Relaxed structures from a DFT study of interstitial H near the interface of nitrided SiO2 on the polar faces of 4H-SiC

They can include metastable forms and reference structures, such as a clean host or a free molecule. Learned potentials proposed many of the starting structures, and made any amorphous part.

A periodic cell (C83H4N13O62Si122, net moment 1 μB), relaxed in r2SCAN:
284
Lattice="11.0972 0 0 -0.4268 11.089 0 -0.4669 -0.38 26.8402" pbc="T T T"
C 7.979 0.701 0.549
C 2.02 2.058 0.718
C 3.28 7.288 0.699
C 0.202 7.947 0.69
C 10.122 2.939 0.801
C 6.334 6.514 0.759
N 4.998 1.376 0.928
C 1.208 5.057 0.868
N 8.368 8.785 0.891
N 5.399 9.565 0.871
N 2.443 10.249 0.946
N 10.537 10.97 0.902
N 7.088 3.607 0.976
N 4.186 4.284 0.977
N 9.243 5.823 1.01
Si 9.722 1.134 1.313
Si 5.021 7.852 1.285
Si 1.987 8.55 1.336
Si 10.039 9.288 1.3
Si 7.097 10.006 1.259
Si 1.57 0.323 1.365
Si 6.674 1.901 1.356
Si 3.751 2.587 1.367
Si 0.757 3.331 1.429
Si 8.77 4.135 1.435
Si 5.835 4.776 1.44
Si 2.938 5.514 1.431
Si 8.042 7.075 1.408
Si 4.132 10.757 1.366
Si -0.165 6.249 1.47
C 9.677 1.133 3.217
C 6.703 1.855 3.247
C 4.987 7.772 3.202
C 1.986 8.496 3.234
C 10.119 9.238 3.214
C 7.122 10.028 3.189
C 1.571 0.377 3.254
C 3.706 2.59 3.263
C 0.739 3.333 3.296
C 8.824 4.087 3.303
C 5.849 4.827 3.306
C 2.876 5.563 3.298
C -0.126 6.286 3.321
C 7.973 7.056 3.283
C 4.135 10.732 3.253
Si 8.831 10.486 3.849
Si 6.27 0.139 3.882
Si 3.28 0.868 3.896
Si 0.293 1.604 3.889
Si 8.4 2.352 3.893
Si 5.42 3.088 3.903
Si 2.447 3.828 3.917
Si 10.54 4.56 3.926
Si 7.55 5.327 3.925
Si 4.577 6.062 3.909
Si 1.584 6.785 3.912
Si 9.683 7.537 3.909
Si 6.693 8.296 3.864
Si 3.704 9.005 3.867
Si 0.715 9.737 3.877
C 6.269 0.137 5.785
C 3.284 0.872 5.79
C 0.293 1.606 5.781
C 8.405 2.35 5.787
C 5.425 3.092 5.792
C 2.441 3.833 5.801
C 10.542 4.568 5.806
C 7.551 5.323 5.806
C 4.573 6.062 5.797
C 1.581 6.79 5.802
C 9.682 7.536 5.796
C 6.688 8.281 5.773
C 3.705 9.003 5.776
C 0.72 9.735 5.776
C 8.829 10.479 5.757
Si 1.575 0.369 6.401
Si 9.683 1.109 6.397
Si 6.7 1.859 6.419
Si 3.721 2.599 6.414
Si 0.729 3.334 6.411
Si 8.827 4.083 6.41
Si 5.845 4.823 6.424
Si 2.869 5.562 6.418
Si -0.135 6.303 6.414
Si 7.972 7.049 6.421
Si 4.988 7.783 6.42
Si 2.001 8.512 6.424
Si 10.111 9.257 6.413
Si 7.122 9.998 6.408
Si 4.135 10.728 6.415
C 1.578 0.365 8.283
C 9.683 1.104 8.277
C 6.7 1.862 8.31
C 3.726 2.603 8.294
C 0.73 3.337 8.293
C 8.821 4.089 8.284
C 5.841 4.821 8.314
C 2.871 5.562 8.298
C -0.139 6.309 8.291
C 7.975 7.045 8.315
C 4.986 7.778 8.313
C 1.999 8.511 8.324
C 10.113 9.26 8.309
C 7.12 9.995 8.304
C 4.133 10.727 8.313
Si -0.123 -0.105 8.938
Si 7.98 0.629 8.938
Si 4.991 1.366 8.943
Si 2.028 2.079 8.893
Si 10.087 2.838 8.872
Si 7.125 3.593 8.94
Si 1.157 5.095 8.895
Si 9.261 5.805 8.937
Si 6.266 6.547 8.948
Si 8.406 8.773 8.944
Si 5.414 9.495 8.95
Si 4.138 4.327 8.952
Si 3.281 7.28 8.96
Si 0.285 8.022 8.955
Si 2.423 10.236 8.958
C 10.08 2.837 10.723
C -0.116 -0.096 10.845
C 7.982 0.634 10.837
C 4.986 1.367 10.839
C 2.038 2.07 10.755
C 7.132 3.598 10.836
C 1.159 5.107 10.758
C 9.265 5.802 10.841
C 6.269 6.546 10.845
C 8.408 8.78 10.839
C 4.14 4.329 10.862
C 3.273 7.272 10.869
C 0.273 8.019 10.866
C 5.407 9.486 10.852
C 2.417 10.23 10.871
Si 0.726 3.335 11.161
Si 9.703 1.145 11.444
Si 6.693 1.874 11.449
Si 8.859 4.065 11.446
Si 7.983 7.049 11.445
Si 1.583 0.396 11.509
Si 3.698 2.601 11.47
Si 5.859 4.823 11.486
Si 2.838 5.542 11.497
Si -0.127 6.278 11.496
Si 4.979 7.753 11.5
Si 1.978 8.497 11.495
Si 10.112 9.282 11.483
Si 7.113 10 11.462
Si 4.134 10.728 11.47
C 0.728 3.33 12.887
C 9.719 1.172 13.345
C 6.678 1.885 13.319
C 7.992 7.06 13.311
C 3.682 2.612 13.381
C 8.895 4.052 13.368
C 5.898 4.833 13.402
C 2.819 5.505 13.437
C 4.962 7.725 13.424
C 1.962 8.488 13.382
C 10.106 9.314 13.395
C 7.104 10.01 13.351
C 4.13 10.714 13.361
C 1.586 0.418 13.502
C -0.134 6.255 13.453
Si 0.352 1.84 13.911
Si 8.4 2.36 13.937
Si 2.207 3.738 13.901
Si -0.38 4.385 13.913
Si 7.656 5.333 13.936
Si 3.678 8.986 13.94
Si 6.249 0.161 13.956
Si 3.328 0.89 14.018
Si 5.416 3.129 14
Si 9.67 7.585 13.968
Si 6.692 8.265 13.982
Si 8.798 10.555 13.955
Si 4.545 5.965 14.064
Si 1.562 6.736 14.093
Si 0.712 9.746 14.081
C 0.729 3.301 15.208
H 6.704 8.259 15.463
O 3.632 0.971 15.644
O 8.383 2.19 15.578
O 7.945 5.457 15.552
O 3.483 8.949 15.565
O 8.548 10.737 15.593
N 6.294 0.409 15.702
O 4.544 5.683 15.707
N 9.499 7.781 15.681
N 5.371 3.106 15.763
N 0.731 9.434 15.831
N 1.631 6.802 15.873
Si 7.917 0.752 16.206
Si 5.052 1.467 16.305
H 0.713 3.276 16.297
Si 2.13 8.445 16.306
Si 8.982 6.324 16.444
Si 5.005 4.499 16.742
O 10.358 5.453 16.706
Si -0.628 8.781 16.711
Si 0.61 6.263 17.188
O 6.114 5.179 17.724
O 0.026 7.691 17.736
O 7.91 0.863 17.786
O 3.909 3.934 17.841
O 8.221 6.779 17.767
O 2.589 8.43 17.834
O 9.751 9.694 17.84
O 4.901 1.519 17.923
H 8.658 3.672 18.022
Si 6.872 6.351 18.535
O 1.157 5.66 18.615
O 5.953 7.678 18.702
O 0.276 0.652 18.836
Si 3.991 2.593 18.764
O 2.509 1.993 18.979
Si 10.004 10.473 19.229
Si 7.615 0.385 19.293
O 6.021 10.342 19.343
Si 2.464 8.857 19.372
O 2.072 10.425 19.389
Si 1.716 0.743 19.581
O 8.998 -0.24 19.806
Si 5.531 8.836 19.755
O 7.429 5.809 19.946
Si 0.678 6.377 20.032
O 3.942 8.775 20.01
O 7.407 1.737 20.15
O 10.137 6.216 20.122
O 1.426 7.838 20.103
O 4.622 2.811 20.227
O -0.383 9.807 20.567
Si 8.8 5.522 20.761
O 8.924 3.895 20.889
O 1.406 0.866 21.182
O 6.222 8.441 21.155
Si 7.913 2.71 21.356
O 1.187 5.65 21.395
Si 5.121 2.615 21.748
Si 0.201 10.671 21.836
O 6.54 3.383 21.918
O 5.429 1.071 22.156
O 8.567 6.15 22.223
O 7.583 10.424 22.168
O 8.645 1.832 22.509
Si 6.595 9.203 22.515
O 10.516 0.035 22.782
O 3.975 3.116 22.757
O 1.257 9.902 22.8
Si 8.961 0.323 23.01
Si 1.287 5.78 22.999
O 5.296 9.807 23.256
O 2.34 6.92 23.445
Si 5.27 0.237 23.536
Si 7.722 6.611 23.499
O 7.326 8.164 23.469
O 1.824 4.372 23.553
O 6.39 5.704 23.668
O -0.106 6.126 23.734
O 3.709 0.228 23.871
Si 3.177 3.66 24.042
Si 2.028 10.356 24.159
O 8.613 0.006 24.577
O 4.583 7.316 24.697
O 6.131 0.867 24.778
O 4.193 4.678 24.784
Si 5.29 5.86 24.831
O 8.628 6.529 24.815
Si 2.985 7.522 24.791
O 2.567 9.058 24.933
O 1.497 0.128 25.127
O 2.64 2.532 25.072
Si 10.12 6.048 25.096
O -0.062 2.155 25.21
O 8.261 2.365 25.351
Si 7.591 0.863 25.516
O 9.976 4.465 25.462
Si 1.415 1.65 25.682
Si 9.726 2.908 25.822
O 2.52 6.701 26.121
O -0.294 7.143 26.12
O 6.125 5.861 26.209
H 0.786 4.683 26.618

A periodic cell (C83H4N13O62Si122, charge +1), relaxed in r2SCAN:
284
Lattice="11.0972 0 0 -0.4268 11.089 0 -0.4669 -0.38 26.8402" pbc="T T T"
C 7.992 0.708 0.558
C 2.031 2.066 0.719
C 3.292 7.291 0.7
C 0.213 7.955 0.694
C 10.134 2.947 0.803
C 6.346 6.52 0.759
N 5.011 1.382 0.929
C 1.219 5.064 0.867
N 8.38 8.791 0.892
N 5.412 9.57 0.87
N 2.456 10.255 0.945
N 10.549 10.977 0.902
N 7.1 3.611 0.977
N 4.198 4.289 0.974
N 9.255 5.829 1.01
Si 9.737 1.141 1.318
Si 5.033 7.857 1.286
Si 2 8.556 1.337
Si 10.051 9.294 1.303
Si 7.109 10.01 1.262
Si 1.582 0.329 1.366
Si 6.685 1.908 1.363
Si 3.764 2.593 1.368
Si 0.769 3.339 1.432
Si 8.781 4.141 1.439
Si 5.847 4.78 1.44
Si 2.949 5.518 1.431
Si 8.054 7.081 1.409
Si 4.145 10.762 1.367
Si -0.153 6.255 1.472
C 9.691 1.137 3.22
C 5 7.775 3.203
C 2 8.499 3.233
C 10.132 9.242 3.216
C 7.136 10.031 3.191
C 1.585 0.381 3.255
C 6.716 1.859 3.251
C 3.719 2.594 3.264
C 0.752 3.337 3.298
C 8.837 4.091 3.305
C 5.862 4.831 3.307
C 2.889 5.566 3.299
C -0.113 6.29 3.322
C 7.986 7.059 3.283
C 4.149 10.736 3.254
Si 8.845 10.489 3.85
Si 6.283 0.142 3.883
Si 3.294 0.871 3.895
Si 0.307 1.607 3.889
Si 8.414 2.355 3.894
Si 5.433 3.092 3.903
Si 2.46 3.831 3.917
Si 10.554 4.563 3.927
Si 7.563 5.331 3.925
Si 4.59 6.065 3.908
Si 1.598 6.789 3.911
Si 9.697 7.541 3.909
Si 6.706 8.299 3.863
Si 3.717 9.008 3.867
Si 0.729 9.741 3.877
C 6.284 0.138 5.786
C 3.299 0.873 5.791
C 0.309 1.607 5.782
C 8.42 2.351 5.789
C 5.44 3.093 5.793
C 2.456 3.834 5.802
C 10.557 4.569 5.807
C 7.565 5.324 5.807
C 4.588 6.063 5.797
C 1.596 6.791 5.802
C 9.696 7.537 5.796
C 6.703 8.283 5.774
C 3.72 9.004 5.777
C 0.735 9.736 5.776
C 8.844 10.48 5.758
Si 1.59 0.37 6.399
Si 9.698 1.11 6.395
Si 6.715 1.859 6.417
Si 3.736 2.6 6.412
Si 0.744 3.335 6.41
Si 8.841 4.084 6.408
Si 5.86 4.824 6.422
Si 2.884 5.563 6.415
Si -0.119 6.304 6.411
Si 7.987 7.05 6.418
Si 5.003 7.784 6.417
Si 2.016 8.513 6.421
Si 10.126 9.258 6.41
Si 7.137 9.998 6.406
Si 4.15 10.729 6.412
C 1.594 0.364 8.284
C 9.699 1.103 8.278
C 6.716 1.861 8.311
C 3.743 2.602 8.295
C 0.746 3.335 8.294
C 8.837 4.087 8.284
C 5.858 4.82 8.315
C 2.888 5.561 8.298
C -0.123 6.307 8.291
C 7.991 7.044 8.315
C 5.003 7.776 8.313
C 2.016 8.51 8.323
C 10.129 9.259 8.308
C 7.137 9.993 8.305
C 4.149 10.726 8.314
Si -0.107 -0.107 8.933
Si 7.997 0.627 8.933
Si 5.007 1.365 8.939
Si 2.045 2.078 8.889
Si 10.104 2.837 8.868
Si 7.141 3.591 8.935
Si 4.154 4.325 8.947
Si 1.173 5.093 8.891
Si 9.277 5.804 8.931
Si 6.282 6.545 8.943
Si 0.302 8.021 8.95
Si 8.423 8.77 8.938
Si 5.431 9.493 8.945
Si 3.298 7.278 8.955
Si 2.44 10.234 8.953
C 10.097 2.834 10.723
C -0.098 -0.1 10.844
C 8 0.63 10.837
C 5.003 1.363 10.841
C 2.056 2.066 10.756
C 7.149 3.594 10.837
C 1.176 5.103 10.757
C 9.282 5.799 10.838
C 6.287 6.542 10.845
C 8.427 8.776 10.838
C 4.158 4.325 10.863
C 3.291 7.268 10.867
C 0.291 8.015 10.864
C 5.426 9.481 10.853
C 2.435 10.226 10.871
Si 0.743 3.332 11.157
Si 9.721 1.141 11.437
Si 6.712 1.869 11.441
Si 8.877 4.064 11.438
Si 8.002 7.044 11.439
Si 1.6 0.391 11.499
Si 3.716 2.598 11.463
Si 5.876 4.819 11.478
Si 2.855 5.538 11.488
Si -0.11 6.274 11.487
Si 4.997 7.747 11.493
Si 1.996 8.491 11.488
Si 10.131 9.277 11.476
Si 7.133 9.995 11.454
Si 4.151 10.722 11.462
C 0.747 3.324 12.885
C 9.739 1.167 13.343
C 6.698 1.877 13.322
C 8.011 7.053 13.31
C 7.129 10.001 13.35
C 3.704 2.608 13.39
C 8.913 4.051 13.366
C 5.916 4.828 13.405
C 2.836 5.498 13.433
C -0.118 6.249 13.448
C 4.982 7.717 13.423
C 1.982 8.479 13.38
C 10.127 9.308 13.393
C 4.15 10.707 13.365
C 1.602 0.412 13.502
Si 6.276 0.144 13.935
Si 0.37 1.837 13.908
Si 8.425 2.359 13.924
Si 2.222 3.736 13.9
Si -0.363 4.381 13.906
Si 7.675 5.33 13.933
Si 3.697 8.974 13.935
Si 8.824 10.549 13.948
Si 3.339 0.881 13.999
Si 5.441 3.126 13.982
Si 9.69 7.578 13.96
Si 6.713 8.256 13.979
Si 4.559 5.959 14.053
Si 1.575 6.724 14.082
Si 0.733 9.737 14.072
C 0.744 3.301 15.208
H 6.723 8.255 15.461
O 3.65 0.966 15.648
O 8.402 2.2 15.571
O 7.94 5.452 15.558
O 3.507 8.933 15.564
O 8.578 10.738 15.594
N 6.329 0.392 15.707
O 4.551 5.659 15.705
N 9.518 7.774 15.676
N 5.411 3.094 15.787
N 0.76 9.421 15.825
N 1.638 6.778 15.868
Si 7.963 0.762 16.193
Si 5.089 1.455 16.21
H 0.723 3.279 16.298
Si 2.148 8.417 16.289
Si 8.98 6.328 16.441
Si 5.037 4.505 16.742
O 10.344 5.446 16.731
Si -0.597 8.769 16.696
Si 0.611 6.247 17.185
O 8.197 6.805 17.748
O 0.046 7.682 17.732
O 7.933 0.903 17.779
O 3.943 3.852 17.824
O 6.076 5.216 17.77
O 2.618 8.389 17.819
O 9.805 9.697 17.825
O 4.88 1.419 17.942
H 5.201 0.599 18.418
Si 6.852 6.421 18.535
O 1.165 5.653 18.618
O 5.931 7.763 18.662
Si 3.904 2.607 18.821
O 0.15 0.691 18.921
O 2.449 1.97 18.936
Si 9.965 10.425 19.248
O 5.858 10.497 19.21
Si 7.631 0.384 19.267
Si 2.42 8.862 19.332
O 1.983 10.427 19.259
Si 1.635 0.728 19.571
Si 5.477 8.928 19.695
O 8.462 10.634 19.752
O 7.408 5.911 19.959
Si 0.667 6.382 20.027
O 3.898 8.869 19.99
O 10.125 6.239 20.096
O 1.407 7.852 20.091
O 7.459 1.71 20.153
O 4.606 2.705 20.235
O -0.407 9.813 20.597
Si 8.789 5.548 20.737
O 8.892 3.914 20.786
O 6.243 8.626 21.061
O 1.453 0.835 21.18
Si 7.927 2.734 21.34
O 1.175 5.669 21.393
Si 5.125 2.597 21.784
O 6.531 3.393 21.863
Si 0.205 10.674 21.862
O 5.456 1.065 22.186
O 8.594 6.086 22.233
O 7.597 10.512 22.182
O 8.668 1.904 22.516
Si 6.628 9.266 22.482
O 3.968 3.122 22.747
O 10.531 0.108 22.78
O 1.247 9.896 22.822
Si 8.98 0.394 23.038
Si 1.286 5.798 23.003
O 7.373 8.166 23.342
O 5.331 9.806 23.272
O 2.349 6.932 23.441
O 1.829 4.383 23.538
Si 7.741 6.613 23.481
Si 5.285 0.226 23.571
O 6.401 5.723 23.661
O -0.102 6.144 23.738
O 3.718 0.214 23.869
Si 3.176 3.674 24.045
Si 2.03 10.355 24.179
O 8.637 0.045 24.592
O 4.592 7.326 24.685
O 6.142 0.869 24.8
O 4.209 4.686 24.764
Si 5.302 5.873 24.83
O 8.636 6.578 24.805
Si 2.994 7.524 24.795
O 2.57 9.058 24.946
O 1.498 0.143 25.126
O 2.645 2.539 25.064
Si 10.121 6.07 25.102
O -0.056 2.178 25.209
O 8.262 2.387 25.359
Si 7.603 0.882 25.543
O 9.966 4.486 25.456
Si 1.418 1.665 25.688
Si 9.731 2.929 25.829
O 2.538 6.694 26.119
O -0.284 7.157 26.122
O 6.133 5.87 26.206
H 0.795 4.691 26.617

A periodic cell (C83H4N13O62Si122, charge +1), relaxed in r2SCAN:
284
Lattice="11.0972 0 0 -0.4268 11.089 0 -0.4669 -0.38 26.8402" pbc="T T T"
C 7.973 0.697 0.543
C 2.026 2.057 0.703
C 3.285 7.283 0.698
C 0.206 7.944 0.686
C 10.123 2.933 0.789
C 6.337 6.511 0.756
N 5.001 1.375 0.918
C 1.21 5.055 0.861
N 8.37 8.783 0.884
N 5.4 9.56 0.864
N 2.445 10.246 0.937
N 10.539 10.968 0.892
N 7.091 3.604 0.965
N 4.189 4.282 0.965
N 9.248 5.821 0.999
Si 9.724 1.13 1.308
Si 5.024 7.849 1.287
Si 1.991 8.547 1.332
Si 10.042 9.285 1.294
Si 7.097 10 1.258
Si 1.573 0.321 1.36
Si 6.674 1.901 1.355
Si 3.755 2.586 1.363
Si 0.759 3.33 1.422
Si 8.773 4.133 1.43
Si 5.838 4.773 1.437
Si 2.939 5.511 1.429
Si 8.046 7.073 1.404
Si 4.134 10.754 1.363
Si -0.162 6.247 1.468
C 1.574 0.377 3.247
C 9.678 1.131 3.21
C 6.706 1.855 3.243
C 4.991 7.771 3.2
C 1.99 8.495 3.228
C 10.123 9.237 3.207
C 7.125 10.026 3.185
C 4.139 10.731 3.248
C 3.709 2.59 3.256
C 0.742 3.331 3.288
C 8.828 4.086 3.295
C 5.852 4.826 3.301
C 2.879 5.561 3.294
C -0.123 6.285 3.316
C 7.977 7.054 3.277
Si 8.834 10.485 3.845
Si 6.273 0.138 3.879
Si 3.284 0.868 3.891
Si 0.296 1.603 3.883
Si 8.403 2.352 3.889
Si 5.422 3.088 3.9
Si 2.449 3.827 3.912
Si 10.544 4.559 3.921
Si 7.554 5.327 3.921
Si 4.58 6.061 3.906
Si 1.588 6.785 3.908
Si 9.687 7.537 3.905
Si 6.697 8.295 3.861
Si 3.707 9.004 3.865
Si 0.719 9.737 3.872
C 6.273 0.138 5.78
C 3.287 0.873 5.786
C 0.297 1.607 5.776
C 8.409 2.351 5.782
C 5.429 3.093 5.788
C 2.444 3.834 5.796
C 10.546 4.569 5.801
C 7.555 5.324 5.802
C 4.578 6.063 5.793
C 1.585 6.791 5.798
C 9.686 7.537 5.792
C 6.693 8.282 5.77
C 3.709 9.004 5.773
C 0.725 9.736 5.771
C 8.834 10.48 5.753
Si 1.579 0.371 6.396
Si 9.687 1.11 6.392
Si 6.704 1.86 6.414
Si 3.724 2.6 6.41
Si 0.733 3.335 6.407
Si 8.831 4.084 6.406
Si 5.85 4.824 6.42
Si 2.873 5.563 6.414
Si -0.13 6.304 6.409
Si 7.977 7.05 6.417
Si 4.992 7.784 6.416
Si 2.005 8.514 6.42
Si 10.115 9.258 6.409
Si 7.126 9.999 6.404
Si 4.139 10.73 6.41
C 1.582 0.368 8.279
C 9.688 1.108 8.274
C 6.705 1.865 8.307
C 3.731 2.606 8.291
C 0.734 3.34 8.291
C 8.826 4.092 8.281
C 5.846 4.824 8.311
C 2.876 5.565 8.296
C -0.134 6.312 8.289
C 7.98 7.048 8.312
C 4.991 7.781 8.311
C 2.004 8.514 8.321
C 10.117 9.263 8.306
C 7.126 9.998 8.301
C 4.138 10.73 8.31
Si -0.119 -0.102 8.932
Si 7.985 0.632 8.932
Si 4.996 1.37 8.937
Si 2.032 2.083 8.887
Si 10.092 2.841 8.868
Si 7.13 3.596 8.935
Si 4.142 4.33 8.947
Si 1.162 5.099 8.892
Si 9.267 5.809 8.933
Si 6.271 6.55 8.943
Si 8.411 8.776 8.938
Si 5.419 9.499 8.944
Si 3.286 7.283 8.955
Si 0.29 8.025 8.951
Si 2.428 10.239 8.952
C 10.086 2.842 10.721
C -0.111 -0.091 10.843
C 7.987 0.639 10.835
C 4.992 1.372 10.837
C 2.043 2.075 10.752
C 7.138 3.603 10.834
C 1.164 5.113 10.758
C 9.271 5.808 10.84
C 6.274 6.551 10.844
C 8.413 8.785 10.837
C 5.413 9.492 10.85
C 4.145 4.334 10.861
C 3.279 7.277 10.868
C 0.279 8.024 10.865
C 2.422 10.236 10.868
Si 0.731 3.341 11.157
Si 9.708 1.15 11.44
Si 6.7 1.878 11.442
Si 8.865 4.071 11.44
Si 7.989 7.054 11.441
Si 1.588 0.401 11.5
Si 3.703 2.606 11.462
Si 5.865 4.829 11.478
Si 2.844 5.548 11.493
Si -0.121 6.284 11.493
Si 4.986 7.76 11.493
Si 1.984 8.503 11.491
Si 10.116 9.287 11.478
Si 7.119 10.005 11.457
Si 4.139 10.733 11.463
C 0.735 3.337 12.884
C 9.725 1.179 13.345
C 6.684 1.891 13.319
C 7.998 7.066 13.313
C 3.688 2.618 13.38
C 8.902 4.059 13.367
C 5.904 4.84 13.401
C 2.827 5.514 13.444
C 4.969 7.735 13.422
C 1.968 8.497 13.383
C 10.109 9.321 13.394
C 7.111 10.017 13.35
C 4.136 10.722 13.361
C 1.589 0.425 13.498
C -0.126 6.264 13.461
Si 6.255 0.165 13.946
Si 0.358 1.847 13.906
Si 8.408 2.368 13.933
Si 2.212 3.745 13.898
Si -0.372 4.392 13.909
Si 7.663 5.339 13.93
Si 3.684 8.995 13.937
Si 3.329 0.895 14.008
Si 5.421 3.134 13.981
Si 9.675 7.594 13.967
Si 6.699 8.273 13.979
Si 8.804 10.563 13.953
Si 4.556 5.98 14.051
Si 1.571 6.749 14.095
Si 0.713 9.756 14.072
C 0.735 3.306 15.206
H 6.708 8.268 15.462
O 3.631 0.978 15.647
O 8.382 2.203 15.579
O 7.946 5.457 15.555
O 3.491 8.967 15.567
O 8.553 10.746 15.598
N 6.301 0.414 15.704
O 4.582 5.714 15.711
N 9.499 7.789 15.689
N 5.369 3.109 15.761
N 0.727 9.452 15.826
N 1.648 6.829 15.887
Si 7.925 0.764 16.201
Si 5.059 1.464 16.278
H 0.714 3.284 16.296
Si 2.131 8.482 16.303
Si 9.004 6.317 16.43
Si 5.013 4.508 16.708
O 10.38 5.454 16.701
Si -0.624 8.796 16.709
Si 0.619 6.284 17.185
O 0.019 7.703 17.745
O 7.901 0.889 17.788
O 3.869 3.95 17.81
O 6.094 5.11 17.786
O 8.254 6.715 17.781
O 2.559 8.543 17.841
O 9.779 9.736 17.844
O 4.88 1.527 17.92
Si 6.902 6.309 18.532
O 1.173 5.679 18.613
Si 3.976 2.616 18.691
O 6.009 7.649 18.686
O 0.428 0.644 18.854
Si 10.079 10.507 19.224
Si 7.674 0.4 19.297
O 2.64 2.035 19.31
Si 2.512 8.869 19.402
O 6.117 10.317 19.366
O 2.2 10.455 19.561
Si 1.785 0.728 19.734
Si 5.596 8.806 19.743
O 9.103 -0.104 19.812
H 5.601 3.653 19.897
O 7.434 5.712 19.939
Si 0.693 6.395 20.029
O 4.009 8.728 19.981
O 4.868 3.054 20.147
O 10.145 6.227 20.12
O 1.464 7.847 20.111
O 7.408 1.759 20.163
O -0.351 9.793 20.558
Si 8.828 5.516 20.767
O 8.982 3.884 20.91
O 6.275 8.383 21.141
O 1.364 0.849 21.299
Si 8.003 2.682 21.376
O 1.191 5.659 21.389
Si 5.202 2.637 21.862
Si 0.191 10.599 21.884
O 6.619 3.382 21.955
O 5.409 1.075 22.124
O 7.565 10.415 22.139
O 8.559 6.159 22.211
O 8.707 1.785 22.512
Si 6.602 9.174 22.497
O 3.956 3.164 22.679
O 10.497 -0.095 22.835
O 1.262 9.826 22.819
Si 8.958 0.261 23.029
Si 1.276 5.794 22.996
O 5.277 9.786 23.187
O 2.327 6.931 23.448
Si 5.26 0.202 23.517
O 1.82 4.378 23.534
Si 7.727 6.607 23.504
O 7.327 8.162 23.48
O 6.4 5.689 23.655
O -0.12 6.119 23.723
O 3.697 0.213 23.814
Si 3.16 3.665 24.029
Si 2.034 10.329 24.164
O 8.575 -0.047 24.579
O 6.129 0.856 24.731
O 4.216 4.648 24.744
O 4.589 7.297 24.653
Si 5.298 5.849 24.822
O 8.63 6.52 24.816
Si 2.997 7.515 24.792
O 2.614 9.059 24.948
O 2.645 2.505 25.019
O 1.505 0.116 25.113
Si 10.121 6.036 25.102
O -0.059 2.14 25.192
O 8.269 2.333 25.324
O 9.973 4.448 25.441
Si 7.58 0.844 25.52
Si 1.417 1.638 25.673
Si 9.728 2.891 25.814
O 2.546 6.684 26.114
O -0.284 7.133 26.113
O 6.117 5.857 26.201
H 0.789 4.684 26.611
